Relaxed structures from a DFT study of an adlayer of CH on Co/Si-terminated CoSi2(110)

They can include metastable forms and reference structures, such as a clean host or a free molecule. Learned potentials proposed many of the starting structures, and made any amorphous part.

A slab (CCo30HSi60), relaxed in rev-vdW-DF2 with the first 54 atoms held:
92
Lattice="11.3475 0 0 -3.7825 10.6985 0 0 0 22.5" pbc="T T F"
Co 0 0 6
Si 6.935 0.446 6
Si 9.456 1.337 6
Co 5.043 1.783 6
Si 0.63 2.229 6
Si 3.152 3.12 6
Co -1.261 3.566 6
Si 5.674 4.012 6
Si 8.195 4.904 6
Co 3.783 5.349 6
Si -0.63 5.795 6
Si 1.891 6.687 6
Co -2.522 7.132 6
Si 4.413 7.578 6
Si 6.935 8.47 6
Co 2.522 8.915 6
Si -1.891 9.361 6
Si 0.63 10.253 6
Si 1.261 0.446 7.891
Co 8.195 0.892 7.891
Si 3.783 1.337 7.891
Si 6.304 2.229 7.891
Co 1.891 2.675 7.891
Si 8.826 3.12 7.891
Si 0 4.012 7.891
Co 6.935 4.458 7.891
Si 2.522 4.904 7.891
Si 5.043 5.795 7.891
Co 0.63 6.241 7.891
Si 7.565 6.687 7.891
Si -1.261 7.578 7.891
Co 5.674 8.024 7.891
Si 1.261 8.47 7.891
Si 3.782 9.361 7.891
Co -0.63 9.807 7.891
Si 6.304 10.253 7.891
Co 0 0 9.783
Si 6.935 0.446 9.783
Si 9.456 1.337 9.783
Co 5.043 1.783 9.783
Si 0.63 2.229 9.783
Si 3.152 3.12 9.783
Co -1.261 3.566 9.783
Si 5.674 4.012 9.783
Si 8.195 4.904 9.783
Co 3.783 5.349 9.783
Si -0.63 5.795 9.783
Si 1.891 6.687 9.783
Co -2.522 7.132 9.783
Si 4.413 7.578 9.783
Si 6.935 8.47 9.783
Co 2.522 8.915 9.783
Si -1.891 9.361 9.783
Si 0.63 10.253 9.783
Co 8.179 0.888 11.627
Co 1.888 2.667 11.648
Co 6.942 4.45 11.648
Co 0.623 6.248 11.65
Co 5.677 8.031 11.645
Co -0.614 9.81 11.628
Si 1.254 0.423 11.702
Si 3.795 1.332 11.69
Si 6.295 2.22 11.692
Si 8.853 3.109 11.71
Si -0.006 4.013 11.697
Si 2.522 4.906 11.685
Si 5.043 5.793 11.684
Si 7.571 6.686 11.697
Si -1.289 7.59 11.71
Si 1.271 8.479 11.693
Si 3.77 9.366 11.69
Si 6.311 10.275 11.702
Si 0.646 2.23 13.523
Si 3.211 3.105 13.503
Si 5.642 3.966 13.505
Si 8.197 4.893 13.522
Co 3.784 5.35 13.547
Si -0.637 5.804 13.52
Si 1.927 6.733 13.504
Si 4.359 7.596 13.504
Si 6.914 8.467 13.524
Co 11.347 -0.001 13.569
Si 7.198 0.542 13.619
Si 9.457 1.339 13.628
Co 5.063 1.725 13.577
Co -1.238 3.576 13.583
Co 8.8 7.122 13.583
Co 2.505 8.975 13.577
Si -1.894 9.358 13.625
Si 0.368 10.155 13.621
C 5.674 0 14.551
H 5.676 0.001 15.647

A slab (CCo30HSi60), relaxed in rev-vdW-DF2 with the first 54 atoms held:
92
Lattice="11.3475 0 0 -3.7825 10.6985 0 0 0 22.5" pbc="T T F"
Co 0 0 6
Si 6.935 0.446 6
Si 9.456 1.337 6
Co 5.043 1.783 6
Si 0.63 2.229 6
Si 3.152 3.12 6
Co -1.261 3.566 6
Si 5.674 4.012 6
Si 8.195 4.904 6
Co 3.783 5.349 6
Si -0.63 5.795 6
Si 1.891 6.687 6
Co -2.522 7.132 6
Si 4.413 7.578 6
Si 6.935 8.47 6
Co 2.522 8.915 6
Si -1.891 9.361 6
Si 0.63 10.253 6
Si 1.261 0.446 7.891
Co 8.195 0.892 7.891
Si 3.783 1.337 7.891
Si 6.304 2.229 7.891
Co 1.891 2.675 7.891
Si 8.826 3.12 7.891
Si 0 4.012 7.891
Co 6.935 4.458 7.891
Si 2.522 4.904 7.891
Si 5.043 5.795 7.891
Co 0.63 6.241 7.891
Si 7.565 6.687 7.891
Si -1.261 7.578 7.891
Co 5.674 8.024 7.891
Si 1.261 8.47 7.891
Si 3.782 9.361 7.891
Co -0.63 9.807 7.891
Si 6.304 10.253 7.891
Co 0 0 9.783
Si 6.935 0.446 9.783
Si 9.456 1.337 9.783
Co 5.043 1.783 9.783
Si 0.63 2.229 9.783
Si 3.152 3.12 9.783
Co -1.261 3.566 9.783
Si 5.674 4.012 9.783
Si 8.195 4.904 9.783
Co 3.783 5.349 9.783
Si -0.63 5.795 9.783
Si 1.891 6.687 9.783
Co -2.522 7.132 9.783
Si 4.413 7.578 9.783
Si 6.935 8.47 9.783
Co 2.522 8.915 9.783
Si -1.891 9.361 9.783
Si 0.63 10.253 9.783
Co 8.211 0.893 11.633
Co 1.891 2.674 11.639
Co 6.919 4.458 11.633
Co 5.674 8.025 11.621
Si 1.251 0.456 11.702
Si 3.787 1.348 11.704
Si 6.311 2.229 11.676
Si 8.819 3.121 11.677
Si -0.005 4.002 11.703
Si 2.533 4.892 11.703
Si 5.042 5.796 11.678
Co 0.632 6.24 11.682
Si 7.568 6.685 11.691
Si -1.279 7.571 11.692
Si 1.28 8.477 11.693
Si 3.779 9.364 11.691
Co -0.631 9.807 11.683
Si 6.307 10.253 11.679
Co 5.12 1.775 13.537
Co 10.01 3.576 13.538
Co 3.832 5.396 13.539
Si -0.709 5.779 13.477
Si 1.962 6.72 13.479
Si 4.459 7.604 13.548
Si 6.888 8.445 13.549
Si -1.963 9.327 13.479
Si 0.708 10.27 13.477
Co 7.517 10.654 13.538
Si 7.001 0.46 13.552
Si 9.445 1.335 13.587
Si 0.612 2.228 13.583
Si 3.17 3.122 13.584
Si 5.685 4.014 13.587
Si 8.126 4.89 13.553
Co 8.799 7.12 13.577
Co 2.549 8.928 13.577
C 1.889 2.679 14.795
H 1.888 2.68 15.888

A slab (C3Co30H3Si60), relaxed in rev-vdW-DF2 with the first 54 atoms held:
96
Lattice="11.3475 0 0 -3.7825 10.6985 0 0 0 22.5" pbc="T T F"
Co 0 0 6
Si 6.935 0.446 6
Si 9.456 1.337 6
Co 5.043 1.783 6
Si 0.63 2.229 6
Si 3.152 3.12 6
Co -1.261 3.566 6
Si 5.674 4.012 6
Si 8.195 4.904 6
Co 3.783 5.349 6
Si -0.63 5.795 6
Si 1.891 6.687 6
Co -2.522 7.132 6
Si 4.413 7.578 6
Si 6.935 8.47 6
Co 2.522 8.915 6
Si -1.891 9.361 6
Si 0.63 10.253 6
Si 1.261 0.446 7.891
Co 8.195 0.892 7.891
Si 3.783 1.337 7.891
Si 6.304 2.229 7.891
Co 1.891 2.675 7.891
Si 8.826 3.12 7.891
Si 0 4.012 7.891
Co 6.935 4.458 7.891
Si 2.522 4.904 7.891
Si 5.043 5.795 7.891
Co 0.63 6.241 7.891
Si 7.565 6.687 7.891
Si -1.261 7.578 7.891
Co 5.674 8.024 7.891
Si 1.261 8.47 7.891
Si 3.782 9.361 7.891
Co -0.63 9.807 7.891
Si 6.304 10.253 7.891
Co 0 0 9.783
Si 6.935 0.446 9.783
Si 9.456 1.337 9.783
Co 5.043 1.783 9.783
Si 0.63 2.229 9.783
Si 3.152 3.12 9.783
Co -1.261 3.566 9.783
Si 5.674 4.012 9.783
Si 8.195 4.904 9.783
Co 3.783 5.349 9.783
Si -0.63 5.795 9.783
Si 1.891 6.687 9.783
Co -2.522 7.132 9.783
Si 4.413 7.578 9.783
Si 6.935 8.47 9.783
Co 2.522 8.915 9.783
Si -1.891 9.361 9.783
Si 0.63 10.253 9.783
Co 8.179 0.907 11.63
Co 1.891 2.677 11.639
Co 0.606 6.245 11.609
Co -0.617 9.809 11.617
Si 1.254 0.433 11.693
Si 3.774 1.337 11.685
Si 6.278 2.221 11.7
Si 8.851 3.132 11.723
Si -0.009 4.007 11.691
Co 6.952 4.455 11.688
Si 2.506 4.91 11.663
Si 5.037 5.791 11.676
Si 7.58 6.669 11.717
Si -1.288 7.591 11.692
Co 5.684 8.02 11.667
Si 1.279 8.472 11.689
Si 3.77 9.366 11.699
Si 6.312 10.276 11.7
Si 0.625 2.24 13.52
Si 5.487 3.915 13.487
Co 3.704 5.373 13.502
Si 4.329 7.594 13.492
Si 7.008 8.465 13.493
Co 0.01 0.004 13.559
Si 7.191 0.538 13.601
Si 9.503 1.375 13.573
Co 4.996 1.653 13.569
Si 3.145 3.083 13.57
Co -1.226 3.621 13.606
Si -0.349 5.93 13.574
Si 1.898 6.764 13.58
Co -2.474 7.096 13.599
Co 2.492 8.989 13.589
Si -1.916 9.339 13.591
Si 0.377 10.082 13.611
Si 7.947 4.771 13.74
C 5.664 0.011 14.547
C -1.815 5.372 14.533
C 6.615 4.237 14.844
H 5.671 0.02 15.644
H -1.798 5.381 15.632
H 6.52 4.157 15.929

A slab (C3Co30H3Si60), relaxed in rev-vdW-DF2 with the first 54 atoms held:
96
Lattice="11.3475 0 0 -3.7825 10.6985 0 0 0 22.5" pbc="T T F"
Co 0 0 6
Si 6.935 0.446 6
Si 9.456 1.337 6
Co 5.043 1.783 6
Si 0.63 2.229 6
Si 3.152 3.12 6
Co -1.261 3.566 6
Si 5.674 4.012 6
Si 8.195 4.904 6
Co 3.783 5.349 6
Si -0.63 5.795 6
Si 1.891 6.687 6
Co -2.522 7.132 6
Si 4.413 7.578 6
Si 6.935 8.47 6
Co 2.522 8.915 6
Si -1.891 9.361 6
Si 0.63 10.253 6
Si 1.261 0.446 7.891
Co 8.195 0.892 7.891
Si 3.783 1.337 7.891
Si 6.304 2.229 7.891
Co 1.891 2.675 7.891
Si 8.826 3.12 7.891
Si 0 4.012 7.891
Co 6.935 4.458 7.891
Si 2.522 4.904 7.891
Si 5.043 5.795 7.891
Co 0.63 6.241 7.891
Si 7.565 6.687 7.891
Si -1.261 7.578 7.891
Co 5.674 8.024 7.891
Si 1.261 8.47 7.891
Si 3.782 9.361 7.891
Co -0.63 9.807 7.891
Si 6.304 10.253 7.891
Co 0 0 9.783
Si 6.935 0.446 9.783
Si 9.456 1.337 9.783
Co 5.043 1.783 9.783
Si 0.63 2.229 9.783
Si 3.152 3.12 9.783
Co -1.261 3.566 9.783
Si 5.674 4.012 9.783
Si 8.195 4.904 9.783
Co 3.783 5.349 9.783
Si -0.63 5.795 9.783
Si 1.891 6.687 9.783
Co -2.522 7.132 9.783
Si 4.413 7.578 9.783
Si 6.935 8.47 9.783
Co 2.522 8.915 9.783
Si -1.891 9.361 9.783
Si 0.63 10.253 9.783
Co 8.188 0.855 11.625
Co 0.635 6.223 11.637
Co 5.685 8.011 11.646
Co -0.606 9.834 11.613
Si 1.255 0.456 11.685
Si 3.748 1.358 11.664
Si 6.309 2.18 11.655
Co 1.876 2.725 11.688
Si 8.822 3.104 11.68
Si -0.048 4.026 11.698
Co 6.944 4.431 11.712
Si 5.051 5.792 11.654
Si 7.593 6.693 11.684
Si -1.261 7.604 11.681
Si 1.287 8.459 11.705
Si 3.768 9.333 11.696
Si 6.324 10.265 11.693
Si 2.583 4.939 11.752
Co 5.008 1.615 13.532
Si 0.524 2.293 13.5
Si 5.576 3.759 13.464
Si 4.435 7.662 13.54
Si 6.969 8.5 13.497
Co -0.002 0.052 13.557
Si 7.166 0.528 13.589
Si 9.461 1.383 13.578
Si 3.179 3.104 13.557
Co 9.988 3.647 13.579
Si -0.462 5.953 13.585
Si 1.953 6.673 13.569
Co -2.465 7.196 13.583
Co 2.521 8.933 13.615
Si -1.924 9.403 13.583
Si 0.388 10.007 13.625
Co 3.966 5.433 13.653
Si 7.59 5.263 13.773
C 9.324 5.34 14.5
C 1.872 10.667 14.546
C 5.974 5.054 14.687
H 5.657 0.005 15.643
H 9.408 5.374 15.597
H 5.837 5.064 15.774

A slab (C3Co30H3Si60), relaxed in rev-vdW-DF2 with the first 54 atoms held:
96
Lattice="11.3475 0 0 -3.7825 10.6985 0 0 0 22.5" pbc="T T F"
Co 0 0 6
Si 6.935 0.446 6
Si 9.456 1.337 6
Co 5.043 1.783 6
Si 0.63 2.229 6
Si 3.152 3.12 6
Co -1.261 3.566 6
Si 5.674 4.012 6
Si 8.195 4.904 6
Co 3.783 5.349 6
Si -0.63 5.795 6
Si 1.891 6.687 6
Co -2.522 7.132 6
Si 4.413 7.578 6
Si 6.935 8.47 6
Co 2.522 8.915 6
Si -1.891 9.361 6
Si 0.63 10.253 6
Si 1.261 0.446 7.891
Co 8.195 0.892 7.891
Si 3.783 1.337 7.891
Si 6.304 2.229 7.891
Co 1.891 2.675 7.891
Si 8.826 3.12 7.891
Si 0 4.012 7.891
Co 6.935 4.458 7.891
Si 2.522 4.904 7.891
Si 5.043 5.795 7.891
Co 0.63 6.241 7.891
Si 7.565 6.687 7.891
Si -1.261 7.578 7.891
Co 5.674 8.024 7.891
Si 1.261 8.47 7.891
Si 3.782 9.361 7.891
Co -0.63 9.807 7.891
Si 6.304 10.253 7.891
Co 0 0 9.783
Si 6.935 0.446 9.783
Si 9.456 1.337 9.783
Co 5.043 1.783 9.783
Si 0.63 2.229 9.783
Si 3.152 3.12 9.783
Co -1.261 3.566 9.783
Si 5.674 4.012 9.783
Si 8.195 4.904 9.783
Co 3.783 5.349 9.783
Si -0.63 5.795 9.783
Si 1.891 6.687 9.783
Co -2.522 7.132 9.783
Si 4.413 7.578 9.783
Si 6.935 8.47 9.783
Co 2.522 8.915 9.783
Si -1.891 9.361 9.783
Si 0.63 10.253 9.783
Co 8.171 0.89 11.631
Co 0.655 6.243 11.632
Co 5.671 8.012 11.639
Co -0.628 9.818 11.639
Si 1.243 0.429 11.701
Si 3.808 1.34 11.684
Si 6.303 2.228 11.683
Co 1.886 2.663 11.666
Si 8.844 3.113 11.702
Si -0.017 4.02 11.701
Co 6.941 4.469 11.663
Si 2.524 4.904 11.683
Si 5.019 5.791 11.683
Si 7.583 6.702 11.701
Si -1.272 7.567 11.7
Si 1.295 8.489 11.7
Si 3.75 9.342 11.699
Si 6.315 10.263 11.7
Si 0.598 2.181 13.496
Si 3.234 3.131 13.476
Si 5.598 3.999 13.476
Si 8.225 4.949 13.497
Si 7.281 0.366 13.617
Si 9.502 1.326 13.588
Co 5.079 1.762 13.571
Co -1.26 3.566 13.571
Co 3.754 5.366 13.57
Si -0.676 5.807 13.587
Si 1.544 6.77 13.618
Co -2.541 7.187 13.604
Si 4.513 7.721 13.606
Si 6.715 8.408 13.613
Co 2.522 8.917 13.648
Si -1.671 9.422 13.614
Si 0.53 10.114 13.602
Co 7.583 10.642 13.602
C 5.721 0.129 14.591
C 3.106 6.994 14.59
C -3.151 8.914 14.603
H 5.704 0.143 15.686
H 3.123 6.979 15.685
H 8.195 8.913 15.699

A slab (C3Co30H3Si60), relaxed in rev-vdW-DF2 with the first 54 atoms held:
96
Lattice="11.3475 0 0 -3.7825 10.6985 0 0 0 22.5" pbc="T T F"
Co 0 0 6
Si 6.935 0.446 6
Si 9.456 1.337 6
Co 5.043 1.783 6
Si 0.63 2.229 6
Si 3.152 3.12 6
Co -1.261 3.566 6
Si 5.674 4.012 6
Si 8.195 4.904 6
Co 3.783 5.349 6
Si -0.63 5.795 6
Si 1.891 6.687 6
Co -2.522 7.132 6
Si 4.413 7.578 6
Si 6.935 8.47 6
Co 2.522 8.915 6
Si -1.891 9.361 6
Si 0.63 10.253 6
Si 1.261 0.446 7.891
Co 8.195 0.892 7.891
Si 3.783 1.337 7.891
Si 6.304 2.229 7.891
Co 1.891 2.675 7.891
Si 8.826 3.12 7.891
Si 0 4.012 7.891
Co 6.935 4.458 7.891
Si 2.522 4.904 7.891
Si 5.043 5.795 7.891
Co 0.63 6.241 7.891
Si 7.565 6.687 7.891
Si -1.261 7.578 7.891
Co 5.674 8.024 7.891
Si 1.261 8.47 7.891
Si 3.782 9.361 7.891
Co -0.63 9.807 7.891
Si 6.304 10.253 7.891
Co 0 0 9.783
Si 6.935 0.446 9.783
Si 9.456 1.337 9.783
Co 5.043 1.783 9.783
Si 0.63 2.229 9.783
Si 3.152 3.12 9.783
Co -1.261 3.566 9.783
Si 5.674 4.012 9.783
Si 8.195 4.904 9.783
Co 3.783 5.349 9.783
Si -0.63 5.795 9.783
Si 1.891 6.687 9.783
Co -2.522 7.132 9.783
Si 4.413 7.578 9.783
Si 6.935 8.47 9.783
Co 2.522 8.915 9.783
Si -1.891 9.361 9.783
Si 0.63 10.253 9.783
Co 8.181 0.887 11.626
Co 6.956 4.463 11.629
Co 0.605 6.231 11.634
Co 5.688 8.035 11.628
Co -0.637 9.811 11.645
Si 1.24 0.431 11.69
Si 3.814 1.338 11.704
Si 6.29 2.24 11.699
Co 1.896 2.66 11.667
Si 8.844 3.123 11.689
Si -0.008 4.006 11.693
Si 2.52 4.915 11.691
Si 5.026 5.791 11.703
Si 7.592 6.698 11.708
Si -1.305 7.573 11.705
Si 1.286 8.468 11.707
Si 3.774 9.346 11.703
Si 6.314 10.26 11.685
Si 9.526 1.368 13.543
Si 0.572 2.198 13.503
Si 3.213 3.099 13.496
Si 7.223 0.567 13.595
Co 5.096 1.744 13.611
Co -1.275 3.603 13.581
Si 5.652 4.002 13.587
Si 7.929 4.907 13.594
Co 3.756 5.339 13.553
Si -0.44 6.042 13.61
Si 1.903 6.729 13.588
Si 4.379 7.576 13.584
Si 6.699 8.27 13.604
Co 2.529 8.98 13.61
Si -1.689 9.312 13.609
Si 0.458 10.193 13.607
Co 7.56 10.654 13.58
Co 8.803 7.125 13.666
C 5.747 0.017 14.578
C -1.858 5.278 14.554
C 8.11 8.973 14.581
H 5.742 0.006 15.675
H -1.847 5.251 15.65
H 8.108 9.005 15.676

A slab (C6Co30H6Si60), relaxed in rev-vdW-DF2 with the first 54 atoms held:
102
Lattice="11.3475 0 0 -3.7825 10.6985 0 0 0 22.5" pbc="T T F"
Co 0 0 6
Si 6.935 0.446 6
Si 9.456 1.337 6
Co 5.043 1.783 6
Si 0.63 2.229 6
Si 3.152 3.12 6
Co -1.261 3.566 6
Si 5.674 4.012 6
Si 8.195 4.904 6
Co 3.783 5.349 6
Si -0.63 5.795 6
Si 1.891 6.687 6
Co -2.522 7.132 6
Si 4.413 7.578 6
Si 6.935 8.47 6
Co 2.522 8.915 6
Si -1.891 9.361 6
Si 0.63 10.253 6
Si 1.261 0.446 7.891
Co 8.195 0.892 7.891
Si 3.783 1.337 7.891
Si 6.304 2.229 7.891
Co 1.891 2.675 7.891
Si 8.826 3.12 7.891
Si 0 4.012 7.891
Co 6.935 4.458 7.891
Si 2.522 4.904 7.891
Si 5.043 5.795 7.891
Co 0.63 6.241 7.891
Si 7.565 6.687 7.891
Si -1.261 7.578 7.891
Co 5.674 8.024 7.891
Si 1.261 8.47 7.891
Si 3.782 9.361 7.891
Co -0.63 9.807 7.891
Si 6.304 10.253 7.891
Co 0 0 9.783
Si 6.935 0.446 9.783
Si 9.456 1.337 9.783
Co 5.043 1.783 9.783
Si 0.63 2.229 9.783
Si 3.152 3.12 9.783
Co -1.261 3.566 9.783
Si 5.674 4.012 9.783
Si 8.195 4.904 9.783
Co 3.783 5.349 9.783
Si -0.63 5.795 9.783
Si 1.891 6.687 9.783
Co -2.522 7.132 9.783
Si 4.413 7.578 9.783
Si 6.935 8.47 9.783
Co 2.522 8.915 9.783
Si -1.891 9.361 9.783
Si 0.63 10.253 9.783
Si 1.222 0.476 11.647
Co 8.186 0.894 11.636
Si 3.756 1.352 11.626
Si 5.114 5.772 11.611
Si -1.297 7.581 11.619
Co 5.722 7.986 11.595
Si 6.245 2.164 11.711
Co 1.87 2.714 11.723
Co 6.967 4.391 11.672
Si 2.514 4.952 11.67
Co 0.605 6.291 11.696
Si 7.6 6.641 11.722
Si 1.317 8.497 11.662
Si 3.821 9.343 11.657
Co -0.636 9.844 11.69
Si 6.296 10.237 11.677
Si 8.876 3.116 11.752
Si -0.03 4.04 11.77
Si -2.087 9.347 13.406
Si 3.274 3.285 13.508
Co 3.941 5.41 13.466
Si 2.112 6.733 13.49
Si 4.487 7.648 13.521
Si 6.916 8.446 13.538
Co 2.641 8.956 13.543
Si 6.996 0.576 13.607
Si 9.284 1.275 13.597
Co 4.825 1.56 13.611
Si 5.658 3.78 13.556
Si 8.089 4.899 13.643
Co -2.5 7.145 13.592
Co 7.463 10.659 13.569
Co 10.088 3.535 13.699
Si 0.398 9.61 13.688
Si 1.271 1.809 13.773
Si -0.265 6.569 13.811
C -1.567 5.388 14.404
C -0.457 1.856 14.463
C -0.799 8.353 14.549
C 1.753 10.532 14.562
C 2.88 1.942 14.692
C 6.838 4.292 14.815
H -1.689 5.309 15.502
H -0.573 1.834 15.56
H -0.876 8.364 15.646
H 1.809 10.514 15.658
H 3 1.901 15.78
H 6.819 4.245 15.907

A slab (C6Co30H6Si60), relaxed in rev-vdW-DF2 with the first 54 atoms held:
102
Lattice="11.3475 0 0 -3.7825 10.6985 0 0 0 22.5" pbc="T T F"
Co 0 0 6
Si 6.935 0.446 6
Si 9.456 1.337 6
Co 5.043 1.783 6
Si 0.63 2.229 6
Si 3.152 3.12 6
Co -1.261 3.566 6
Si 5.674 4.012 6
Si 8.195 4.904 6
Co 3.783 5.349 6
Si -0.63 5.795 6
Si 1.891 6.687 6
Co -2.522 7.132 6
Si 4.413 7.578 6
Si 6.935 8.47 6
Co 2.522 8.915 6
Si -1.891 9.361 6
Si 0.63 10.253 6
Si 1.261 0.446 7.891
Co 8.195 0.892 7.891
Si 3.783 1.337 7.891
Si 6.304 2.229 7.891
Co 1.891 2.675 7.891
Si 8.826 3.12 7.891
Si 0 4.012 7.891
Co 6.935 4.458 7.891
Si 2.522 4.904 7.891
Si 5.043 5.795 7.891
Co 0.63 6.241 7.891
Si 7.565 6.687 7.891
Si -1.261 7.578 7.891
Co 5.674 8.024 7.891
Si 1.261 8.47 7.891
Si 3.782 9.361 7.891
Co -0.63 9.807 7.891
Si 6.304 10.253 7.891
Co 0 0 9.783
Si 6.935 0.446 9.783
Si 9.456 1.337 9.783
Co 5.043 1.783 9.783
Si 0.63 2.229 9.783
Si 3.152 3.12 9.783
Co -1.261 3.566 9.783
Si 5.674 4.012 9.783
Si 8.195 4.904 9.783
Co 3.783 5.349 9.783
Si -0.63 5.795 9.783
Si 1.891 6.687 9.783
Co -2.522 7.132 9.783
Si 4.413 7.578 9.783
Si 6.935 8.47 9.783
Co 2.522 8.915 9.783
Si -1.891 9.361 9.783
Si 0.63 10.253 9.783
Si 1.223 0.512 11.64
Co 8.183 0.862 11.633
Si 3.748 1.367 11.62
Si 5.104 5.782 11.598
Si -1.284 7.595 11.618
Co 5.708 7.986 11.601
Si 6.268 2.14 11.669
Co 1.878 2.754 11.723
Si 8.846 3.095 11.709
Co 6.962 4.378 11.699
Si 2.555 4.977 11.692
Co 0.612 6.261 11.736
Si 7.598 6.677 11.683
Si 1.314 8.475 11.675
Si 3.806 9.325 11.666
Co -0.633 9.862 11.697
Si 6.294 10.244 11.671
Si -0.061 4.027 11.781
Si -2.087 9.436 13.423
Si 3.292 3.327 13.486
Si 5.68 3.663 13.526
Si 2.152 6.674 13.524
Si 6.9 8.54 13.515
Co 11.232 0.051 13.56
Si 6.974 0.545 13.6
Si 9.252 1.33 13.598
Co 4.835 1.559 13.611
Co 4.166 5.448 13.602
Co -2.524 7.271 13.596
Si 4.529 7.698 13.565
Co 2.638 8.918 13.567
Co 9.904 3.607 13.679
Si 7.763 5.225 13.697
Si 0.387 9.548 13.704
Si 1.258 1.886 13.767
Si -0.361 6.474 13.8
C -0.489 1.999 14.421
C -1.827 5.439 14.434
C -0.825 8.297 14.541
C 1.714 10.514 14.563
C 2.855 2.029 14.7
C 6.182 4.985 14.677
H -0.591 1.992 15.52
H -1.885 5.397 15.539
H -0.897 8.303 15.639
H 1.783 10.515 15.659
H 2.98 2.007 15.788
H 6.076 5.056 15.766

A slab (C6Co30H6Si60), relaxed in rev-vdW-DF2 with the first 54 atoms held:
102
Lattice="11.3475 0 0 -3.7825 10.6985 0 0 0 22.5" pbc="T T F"
Co 0 0 6
Si 6.935 0.446 6
Si 9.456 1.337 6
Co 5.043 1.783 6
Si 0.63 2.229 6
Si 3.152 3.12 6
Co -1.261 3.566 6
Si 5.674 4.012 6
Si 8.195 4.904 6
Co 3.783 5.349 6
Si -0.63 5.795 6
Si 1.891 6.687 6
Co -2.522 7.132 6
Si 4.413 7.578 6
Si 6.935 8.47 6
Co 2.522 8.915 6
Si -1.891 9.361 6
Si 0.63 10.253 6
Si 1.261 0.446 7.891
Co 8.195 0.892 7.891
Si 3.783 1.337 7.891
Si 6.304 2.229 7.891
Co 1.891 2.675 7.891
Si 8.826 3.12 7.891
Si 0 4.012 7.891
Co 6.935 4.458 7.891
Si 2.522 4.904 7.891
Si 5.043 5.795 7.891
Co 0.63 6.241 7.891
Si 7.565 6.687 7.891
Si -1.261 7.578 7.891
Co 5.674 8.024 7.891
Si 1.261 8.47 7.891
Si 3.782 9.361 7.891
Co -0.63 9.807 7.891
Si 6.304 10.253 7.891
Co 0 0 9.783
Si 6.935 0.446 9.783
Si 9.456 1.337 9.783
Co 5.043 1.783 9.783
Si 0.63 2.229 9.783
Si 3.152 3.12 9.783
Co -1.261 3.566 9.783
Si 5.674 4.012 9.783
Si 8.195 4.904 9.783
Co 3.783 5.349 9.783
Si -0.63 5.795 9.783
Si 1.891 6.687 9.783
Co -2.522 7.132 9.783
Si 4.413 7.578 9.783
Si 6.935 8.47 9.783
Co 2.522 8.915 9.783
Si -1.891 9.361 9.783
Si 0.63 10.253 9.783
Co 8.184 0.894 11.62
Co 6.975 4.404 11.644
Si -1.304 7.58 11.634
Co 5.697 7.979 11.606
Si 1.236 0.486 11.651
Si 3.781 1.347 11.655
Si 6.245 2.193 11.726
Co 1.876 2.718 11.708
Si 8.879 3.101 11.724
Si 2.529 4.95 11.669
Si 5.091 5.76 11.651
Co 0.583 6.27 11.714
Si 7.592 6.671 11.692
Si 1.323 8.495 11.669
Si 3.798 9.348 11.661
Co -0.634 9.837 11.705
Si 6.299 10.229 11.678
Si -0.041 4.016 11.767
Si 3.329 3.302 13.431
Si -2.062 9.357 13.431
Si 8.085 4.87 13.524
Si 1.939 6.654 13.465
Si 7 0.468 13.577
Si 9.276 1.256 13.585
Co 4.947 1.677 13.625
Si 5.715 3.95 13.599
Co 3.927 5.449 13.562
Co 8.796 7.115 13.606
Si 4.702 7.812 13.595
Si 6.96 8.485 13.579
Co 2.668 8.876 13.581
Co 7.492 10.69 13.568
Co 10.029 3.522 13.706
Si 0.429 9.571 13.696
Si 1.256 1.891 13.771
Si -0.358 6.531 13.872
C -0.479 1.857 14.46
C -1.672 5.353 14.476
C 3.331 7.105 14.609
C -0.815 8.353 14.575
C 1.704 10.585 14.569
C 2.829 2.115 14.717
H -0.582 1.807 15.556
H -1.815 5.3 15.568
H 3.294 7.069 15.702
H -0.888 8.381 15.672
H 1.756 10.598 15.665
H 2.965 2.13 15.803
